Relaxed structures from a DFT study of the reaction Si2H6(g) → Si2H5* + H* (dissociative adsorption) at the two atoms of one dimer (bare Si and bare Si) on clean Si0.25Ge0.75(001)-2×1, strained to the lattice of Si (−3.0%)

They can include metastable forms and reference structures, such as a clean host or a free molecule. Learned potentials proposed many of the starting structures, and made any amorphous part.

A slab (Ge83H32Si29), relaxed in r2SCAN+rVV10 with the first 64 atoms held:
144
Lattice="15.3748 0 0 0 15.3748 0 0 0 27.5" pbc="T T F"
H 1.922 0.773 6
H 5.766 0.773 6
H 9.609 0.773 6
H 13.453 0.773 6
H 1.922 3.07 6
H 5.766 3.07 6
H 9.609 3.07 6
H 13.453 3.07 6
H 1.922 4.617 6
H 9.609 4.617 6
H 13.453 4.617 6
H 5.766 4.654 6.033
H 1.922 6.914 6
H 5.766 6.877 6.033
H 9.609 6.914 6
H 13.453 6.914 6
H 1.922 8.461 6
H 5.766 8.461 6
H 9.609 8.461 6
H 13.453 8.498 6.033
H 13.453 10.72 6.033
H 1.922 10.758 6
H 5.766 10.758 6
H 9.609 10.758 6
H 1.922 12.342 6.033
H 5.766 12.342 6.033
H 9.609 12.305 6
H 13.453 12.305 6
H 1.922 14.564 6.033
H 5.766 14.564 6.033
H 9.609 14.601 6
H 13.453 14.601 6
Ge 1.922 1.922 7.026
Ge 5.766 1.922 7.026
Ge 9.609 1.922 7.026
Ge 13.453 1.922 7.026
Ge 1.922 5.766 7.026
Si 5.766 5.766 7.026
Ge 9.609 5.766 7.026
Ge 13.453 5.766 7.026
Ge 1.922 9.609 7.026
Ge 5.766 9.609 7.026
Ge 9.609 9.609 7.026
Si 13.453 9.609 7.026
Si 1.922 13.453 7.026
Si 5.766 13.453 7.026
Ge 9.609 13.453 7.026
Ge 13.453 13.453 7.026
Ge 0 1.922 8.456
Ge 3.844 1.922 8.456
Si 7.687 1.922 8.456
Ge 11.531 1.922 8.456
Ge 0 5.766 8.456
Si 3.844 5.766 8.456
Ge 7.687 5.766 8.456
Ge 11.531 5.766 8.456
Ge 0 9.609 8.456
Ge 3.844 9.609 8.456
Ge 7.687 9.609 8.456
Si 11.531 9.609 8.456
Ge 0 13.453 8.456
Ge 3.844 13.453 8.456
Si 7.687 13.453 8.456
Ge 11.531 13.453 8.456
Si 7.663 0.002 9.796
Si 11.557 11.506 9.816
Ge 3.866 0 9.908
Ge 11.611 0.001 9.912
Si 15.355 0.002 9.869
Ge 7.611 3.817 9.875
Ge 11.533 3.843 9.907
Ge 15.294 3.846 9.9
Ge 3.858 3.878 9.868
Ge 0.03 7.687 9.909
Ge 3.878 7.658 9.886
Ge 7.689 7.683 9.9
Ge 11.598 7.709 9.877
Ge 3.832 11.529 9.902
Si 15.355 11.529 9.864
Ge 7.648 11.559 9.876
Ge 1.893 3.866 11.235
Si 1.872 11.506 11.207
Ge 9.648 11.517 11.206
Ge 9.576 15.329 11.184
Si 1.89 15.361 11.189
Ge 9.554 3.823 11.257
Si 1.963 7.722 11.253
Ge 9.655 7.708 11.276
Ge 13.432 11.533 11.303
Ge 5.832 0 11.357
Si 13.525 0.027 11.358
Ge 13.41 3.817 11.445
Ge 5.728 3.85 11.419
Ge 5.795 7.682 11.401
Ge 13.497 7.68 11.401
Ge 5.744 11.551 11.399
Ge 1.908 1.885 12.593
Si 1.927 9.63 12.571
Si 9.617 9.634 12.625
Ge 1.926 13.441 12.575
Si 9.585 13.434 12.577
Ge 9.566 1.864 12.653
Ge 1.926 5.813 12.661
Ge 9.629 5.75 12.69
Si 13.449 1.868 12.823
Ge 13.455 9.633 12.844
Ge 13.454 13.479 12.787
Ge 5.727 1.907 12.881
Ge 5.796 5.777 12.913
Ge 13.506 5.767 12.919
Ge 5.783 9.617 12.865
Ge 5.789 13.474 12.892
Si 7.832 13.352 14.14
Ge 11.42 13.63 14.13
Si 3.714 1.781 14.169
Ge 11.481 1.781 14.185
Ge 0.024 2.037 14.191
Ge 3.737 9.52 14.167
Ge 11.431 9.502 14.204
Ge 0.12 9.678 14.166
Ge 7.809 9.748 14.215
Ge 0.06 13.284 14.209
Si 3.757 13.643 14.159
Ge 7.71 2.016 14.315
Si 0.107 5.639 14.258
Ge 7.779 5.662 14.335
Ge 3.792 5.917 14.293
Ge 11.505 5.926 14.301
Ge 2.864 3.824 15.027
Si 0.996 7.637 14.953
Si 8.728 7.712 14.997
Ge 2.875 11.613 14.989
Ge 10.512 11.581 15.007
Ge 0.972 15.357 15.027
Si 8.686 15.358 14.953
Ge 10.605 3.841 15.078
Si 8.22 11.613 15.727
Ge 3.351 0.015 15.814
Si 10.933 7.742 15.781
Ge 0.498 3.839 15.855
Ge 3.244 7.758 15.885
Ge 0.533 11.479 15.875
Ge 10.958 15.369 15.859
Ge 8.245 3.821 15.97

A slab (Ge83H38Si31), relaxed in r2SCAN+rVV10 with the first 64 atoms held:
152
Lattice="15.3748 0 0 0 15.3748 0 0 0 27.5" pbc="T T F"
H 1.922 0.773 6
H 5.766 0.773 6
H 9.609 0.773 6
H 13.453 0.773 6
H 1.922 3.07 6
H 5.766 3.07 6
H 9.609 3.07 6
H 13.453 3.07 6
H 1.922 4.617 6
H 9.609 4.617 6
H 13.453 4.617 6
H 5.766 4.654 6.033
H 1.922 6.914 6
H 5.766 6.877 6.033
H 9.609 6.914 6
H 13.453 6.914 6
H 1.922 8.461 6
H 5.766 8.461 6
H 9.609 8.461 6
H 13.453 8.498 6.033
H 13.453 10.72 6.033
H 1.922 10.758 6
H 5.766 10.758 6
H 9.609 10.758 6
H 1.922 12.342 6.033
H 5.766 12.342 6.033
H 9.609 12.305 6
H 13.453 12.305 6
H 1.922 14.564 6.033
H 5.766 14.564 6.033
H 9.609 14.601 6
H 13.453 14.601 6
Ge 1.922 1.922 7.026
Ge 5.766 1.922 7.026
Ge 9.609 1.922 7.026
Ge 13.453 1.922 7.026
Ge 1.922 5.766 7.026
Si 5.766 5.766 7.026
Ge 9.609 5.766 7.026
Ge 13.453 5.766 7.026
Ge 1.922 9.609 7.026
Ge 5.766 9.609 7.026
Ge 9.609 9.609 7.026
Si 13.453 9.609 7.026
Si 1.922 13.453 7.026
Si 5.766 13.453 7.026
Ge 9.609 13.453 7.026
Ge 13.453 13.453 7.026
Ge 0 1.922 8.456
Ge 3.844 1.922 8.456
Si 7.687 1.922 8.456
Ge 11.531 1.922 8.456
Ge 0 5.766 8.456
Si 3.844 5.766 8.456
Ge 7.687 5.766 8.456
Ge 11.531 5.766 8.456
Ge 0 9.609 8.456
Ge 3.844 9.609 8.456
Ge 7.687 9.609 8.456
Si 11.531 9.609 8.456
Ge 0 13.453 8.456
Ge 3.844 13.453 8.456
Si 7.687 13.453 8.456
Ge 11.531 13.453 8.456
Si 7.663 0.002 9.795
Si 11.557 11.506 9.818
Ge 3.865 0 9.909
Ge 11.612 0.001 9.912
Si 15.356 0.002 9.869
Ge 7.613 3.817 9.876
Ge 11.539 3.844 9.908
Ge 15.301 3.846 9.903
Ge 3.861 3.873 9.864
Ge 0.028 7.686 9.907
Ge 3.875 7.659 9.883
Ge 7.684 7.683 9.898
Ge 11.597 7.71 9.877
Ge 3.827 11.53 9.9
Si 15.356 11.528 9.865
Ge 7.645 11.561 9.875
Ge 1.904 3.856 11.235
Si 1.873 11.495 11.214
Ge 9.645 11.523 11.205
Ge 9.576 15.331 11.185
Si 1.889 15.354 11.192
Ge 9.557 3.825 11.255
Si 1.96 7.712 11.251
Ge 9.65 7.707 11.27
Ge 13.433 11.535 11.305
Ge 5.832 0.002 11.356
Si 13.525 0.029 11.36
Ge 13.416 3.825 11.449
Ge 5.727 3.851 11.417
Ge 5.79 7.684 11.397
Ge 13.495 7.684 11.402
Ge 5.739 11.554 11.394
Ge 1.907 1.876 12.601
Ge 1.921 5.798 12.646
Si 1.92 9.616 12.573
Si 9.604 9.634 12.614
Ge 1.925 13.433 12.578
Si 9.584 13.438 12.583
Ge 9.57 1.867 12.651
Ge 9.627 5.752 12.69
Si 13.451 1.874 12.825
Ge 13.458 9.635 12.848
Ge 13.455 13.481 12.789
Ge 5.726 1.909 12.88
Ge 5.779 5.779 12.907
Ge 13.511 5.776 12.927
Ge 5.765 9.621 12.858
Ge 5.784 13.475 12.891
Si 7.827 13.352 14.145
Ge 11.423 13.631 14.135
Si 3.714 1.79 14.174
Ge 11.483 1.785 14.187
Ge 0.02 2.054 14.203
Si 0.139 5.672 14.23
Ge 3.726 9.512 14.17
Ge 11.42 9.508 14.183
Ge 0.131 9.693 14.161
Ge 7.792 9.76 14.203
Ge 0.061 13.303 14.211
Si 3.755 13.646 14.163
Ge 7.711 2.015 14.309
Ge 7.765 5.655 14.324
Ge 3.777 5.937 14.286
Ge 11.503 5.925 14.303
Ge 0.971 0.002 15.035
Ge 2.861 3.837 15.018
Si 8.687 7.715 14.979
Ge 2.878 11.614 14.986
Ge 10.511 11.582 15.007
Si 8.686 15.356 14.951
Ge 10.606 3.843 15.085
Si 0.913 7.668 15.12
Si 10.891 7.752 15.75
Si 8.217 11.61 15.729
Ge 3.353 0.021 15.816
Ge 0.499 3.876 15.842
Ge 3.266 7.765 15.911
Ge 0.539 11.491 15.86
Ge 10.96 15.372 15.86
Ge 8.242 3.821 15.964
H 13.632 6.478 16.773
H 0.239 7.874 16.757
H 12.898 10.226 16.911
Si 14.363 7.468 17.592
Si 13.265 9.465 18.129
H 14.989 6.806 18.763
H 12.058 9.123 18.921
H 14.198 10.263 18.964

A slab (Ge83H38Si31), relaxed in r2SCAN+rVV10 with the first 64 atoms held:
152
Lattice="15.3748 0 0 0 15.3748 0 0 0 27.5" pbc="T T F"
H 1.922 0.773 6
H 5.766 0.773 6
H 9.609 0.773 6
H 13.453 0.773 6
H 1.922 3.07 6
H 5.766 3.07 6
H 9.609 3.07 6
H 13.453 3.07 6
H 1.922 4.617 6
H 9.609 4.617 6
H 13.453 4.617 6
H 5.766 4.654 6.033
H 1.922 6.914 6
H 5.766 6.877 6.033
H 9.609 6.914 6
H 13.453 6.914 6
H 1.922 8.461 6
H 5.766 8.461 6
H 9.609 8.461 6
H 13.453 8.498 6.033
H 13.453 10.72 6.033
H 1.922 10.758 6
H 5.766 10.758 6
H 9.609 10.758 6
H 1.922 12.342 6.033
H 5.766 12.342 6.033
H 9.609 12.305 6
H 13.453 12.305 6
H 1.922 14.564 6.033
H 5.766 14.564 6.033
H 9.609 14.601 6
H 13.453 14.601 6
Ge 1.922 1.922 7.026
Ge 5.766 1.922 7.026
Ge 9.609 1.922 7.026
Ge 13.453 1.922 7.026
Ge 1.922 5.766 7.026
Si 5.766 5.766 7.026
Ge 9.609 5.766 7.026
Ge 13.453 5.766 7.026
Ge 1.922 9.609 7.026
Ge 5.766 9.609 7.026
Ge 9.609 9.609 7.026
Si 13.453 9.609 7.026
Si 1.922 13.453 7.026
Si 5.766 13.453 7.026
Ge 9.609 13.453 7.026
Ge 13.453 13.453 7.026
Ge 0 1.922 8.456
Ge 3.844 1.922 8.456
Si 7.687 1.922 8.456
Ge 11.531 1.922 8.456
Ge 0 5.766 8.456
Si 3.844 5.766 8.456
Ge 7.687 5.766 8.456
Ge 11.531 5.766 8.456
Ge 0 9.609 8.456
Ge 3.844 9.609 8.456
Ge 7.687 9.609 8.456
Si 11.531 9.609 8.456
Ge 0 13.453 8.456
Ge 3.844 13.453 8.456
Si 7.687 13.453 8.456
Ge 11.531 13.453 8.456
Si 7.665 0.003 9.795
Si 11.557 11.506 9.816
Ge 3.865 0.001 9.908
Ge 11.607 0 9.914
Si 15.352 0.003 9.87
Ge 7.612 3.816 9.876
Ge 11.534 3.843 9.906
Ge 15.295 3.846 9.901
Ge 3.858 3.876 9.87
Ge 0.026 7.686 9.908
Ge 3.876 7.657 9.885
Ge 7.687 7.681 9.898
Ge 11.593 7.71 9.879
Ge 3.832 11.53 9.898
Si 15.356 11.529 9.863
Ge 7.649 11.56 9.874
Ge 1.892 3.866 11.238
Si 1.875 11.506 11.206
Ge 9.648 11.523 11.202
Ge 9.572 15.33 11.192
Si 1.888 15.361 11.187
Ge 9.557 3.825 11.255
Si 1.96 7.721 11.253
Ge 9.648 7.706 11.278
Ge 13.434 11.535 11.301
Ge 5.833 -0.001 11.353
Si 13.521 0.026 11.362
Ge 5.729 3.848 11.421
Ge 13.41 3.819 11.447
Ge 5.793 7.679 11.397
Ge 13.493 7.684 11.402
Ge 5.744 11.548 11.395
Ge 1.908 1.883 12.597
Si 1.933 9.63 12.567
Si 9.614 9.637 12.613
Ge 1.931 13.441 12.573
Si 9.589 13.435 12.583
Ge 9.569 1.87 12.654
Ge 9.631 5.749 12.694
Ge 1.924 5.815 12.664
Si 13.448 1.87 12.826
Ge 13.459 9.638 12.844
Ge 13.455 13.477 12.79
Ge 5.732 1.904 12.882
Ge 5.797 5.777 12.913
Ge 13.503 5.77 12.92
Ge 5.794 9.612 12.858
Ge 5.798 13.472 12.884
Si 7.835 13.335 14.148
Ge 11.414 13.618 14.125
Si 3.718 1.78 14.17
Ge 11.481 1.784 14.191
Ge 0.022 2.041 14.198
Ge 3.748 9.507 14.161
Ge 11.417 9.518 14.174
Ge 0.129 9.687 14.158
Ge 7.813 9.768 14.21
Ge 0.067 13.293 14.205
Si 3.767 13.644 14.15
Ge 7.716 2.009 14.315
Si 0.103 5.648 14.261
Ge 7.779 5.663 14.338
Ge 3.792 5.914 14.293
Ge 11.505 5.925 14.309
Si 8.69 15.345 14.944
Ge 2.864 3.82 15.024
Si 0.995 7.646 14.951
Si 8.72 7.723 14.979
Ge 2.91 11.607 14.975
Ge 0.975 15.365 15.026
Ge 10.603 3.843 15.087
Ge 10.545 11.581 15.103
Ge 3.353 0.011 15.812
Si 10.922 7.764 15.754
Ge 0.576 11.485 15.849
Si 8.187 11.61 15.769
Ge 10.962 15.359 15.849
Ge 0.503 3.846 15.858
Ge 3.244 7.756 15.888
Ge 8.243 3.818 15.971
H 13.957 9.058 16.911
H 11.261 11.417 16.92
H 13.238 12.773 17.121
Si 12.46 11.726 17.821
Si 13.593 9.711 18.193
H 12.7 8.818 18.973
H 14.816 10.003 18.983
H 11.855 12.282 19.057

A slab (Ge83H38Si31), relaxed in r2SCAN+rVV10 with the first 64 atoms held:
152
Lattice="15.3748 0 0 0 15.3748 0 0 0 27.5" pbc="T T F"
H 1.922 0.773 6
H 5.766 0.773 6
H 9.609 0.773 6
H 13.453 0.773 6
H 1.922 3.07 6
H 5.766 3.07 6
H 9.609 3.07 6
H 13.453 3.07 6
H 1.922 4.617 6
H 9.609 4.617 6
H 13.453 4.617 6
H 5.766 4.654 6.033
H 1.922 6.914 6
H 5.766 6.877 6.033
H 9.609 6.914 6
H 13.453 6.914 6
H 1.922 8.461 6
H 5.766 8.461 6
H 9.609 8.461 6
H 13.453 8.498 6.033
H 13.453 10.72 6.033
H 1.922 10.758 6
H 5.766 10.758 6
H 9.609 10.758 6
H 1.922 12.342 6.033
H 5.766 12.342 6.033
H 9.609 12.305 6
H 13.453 12.305 6
H 1.922 14.564 6.033
H 5.766 14.564 6.033
H 9.609 14.601 6
H 13.453 14.601 6
Ge 1.922 1.922 7.026
Ge 5.766 1.922 7.026
Ge 9.609 1.922 7.026
Ge 13.453 1.922 7.026
Ge 1.922 5.766 7.026
Si 5.766 5.766 7.026
Ge 9.609 5.766 7.026
Ge 13.453 5.766 7.026
Ge 1.922 9.609 7.026
Ge 5.766 9.609 7.026
Ge 9.609 9.609 7.026
Si 13.453 9.609 7.026
Si 1.922 13.453 7.026
Si 5.766 13.453 7.026
Ge 9.609 13.453 7.026
Ge 13.453 13.453 7.026
Ge 0 1.922 8.456
Ge 3.844 1.922 8.456
Si 7.687 1.922 8.456
Ge 11.531 1.922 8.456
Ge 0 5.766 8.456
Si 3.844 5.766 8.456
Ge 7.687 5.766 8.456
Ge 11.531 5.766 8.456
Ge 0 9.609 8.456
Ge 3.844 9.609 8.456
Ge 7.687 9.609 8.456
Si 11.531 9.609 8.456
Ge 0 13.453 8.456
Ge 3.844 13.453 8.456
Si 7.687 13.453 8.456
Ge 11.531 13.453 8.456
Si 7.661 0.002 9.794
Si 11.556 11.505 9.818
Ge 3.865 0.001 9.908
Ge 11.608 0.002 9.91
Si 15.354 0.003 9.868
Ge 7.61 3.816 9.875
Ge 11.536 3.843 9.906
Ge 15.299 3.846 9.902
Ge 3.86 3.873 9.865
Ge 0.029 7.687 9.908
Ge 3.878 7.659 9.884
Ge 7.688 7.684 9.901
Ge 11.597 7.711 9.876
Ge 3.83 11.529 9.9
Si 15.357 11.527 9.866
Ge 7.646 11.559 9.877
Ge 1.901 3.856 11.234
Si 1.876 11.495 11.212
Ge 9.646 11.521 11.209
Ge 9.572 15.332 11.183
Si 1.888 15.359 11.189
Ge 9.554 3.827 11.254
Si 1.963 7.717 11.253
Ge 9.655 7.711 11.277
Ge 13.432 11.533 11.304
Si 13.521 0.034 11.355
Ge 5.726 3.849 11.418
Ge 13.412 3.823 11.445
Ge 5.792 7.683 11.4
Ge 13.495 7.686 11.401
Ge 5.74 11.547 11.4
Ge 5.83 15.373 11.356
Ge 1.905 1.878 12.603
Ge 9.565 1.868 12.649
Ge 1.924 5.801 12.642
Si 1.929 9.621 12.578
Si 9.617 9.636 12.628
Ge 1.926 13.436 12.569
Si 9.58 13.439 12.581
Ge 9.627 5.752 12.692
Si 13.447 1.875 12.824
Ge 13.446 13.487 12.778
Ge 5.723 1.906 12.881
Ge 5.785 5.777 12.91
Ge 13.505 5.774 12.918
Ge 5.771 9.614 12.87
Ge 13.459 9.636 12.851
Ge 5.782 13.471 12.891
Si 7.824 13.347 14.146
Ge 11.418 13.631 14.13
Si 3.713 1.779 14.178
Ge 11.478 1.782 14.183
Ge 0.015 2.065 14.204
Si 0.131 5.668 14.215
Ge 3.729 9.501 14.188
Ge 11.434 9.503 14.207
Ge 0.134 9.7 14.159
Ge 7.803 9.748 14.213
Ge 0.055 13.323 14.186
Si 3.75 13.637 14.158
Ge 7.709 2.012 14.308
Ge 7.769 5.655 14.332
Ge 3.777 5.921 14.28
Ge 11.505 5.922 14.304
Si 8.683 15.352 14.95
Ge 0.967 0.013 15.03
Ge 2.857 3.826 15.019
Si 8.713 7.707 14.993
Ge 2.875 11.607 14.988
Ge 10.514 11.581 15.009
Ge 10.602 3.84 15.082
Si 0.902 7.664 15.108
Si 8.222 11.608 15.73
Ge 3.347 0.009 15.816
Ge 0.493 3.887 15.842
Si 10.919 7.739 15.776
Ge 0.524 11.524 15.839
Ge 3.25 7.737 15.909
Ge 10.958 15.37 15.859
Ge 8.239 3.815 15.967
H 0.04 7.512 16.665
H 13.739 9.218 17.021
Si 14.719 8.385 17.751
H 2.155 9.862 18.084
H 14.027 7.332 18.535
Si 1.014 9.503 18.954
H 0.41 10.716 19.558
H 1.476 8.584 20.026
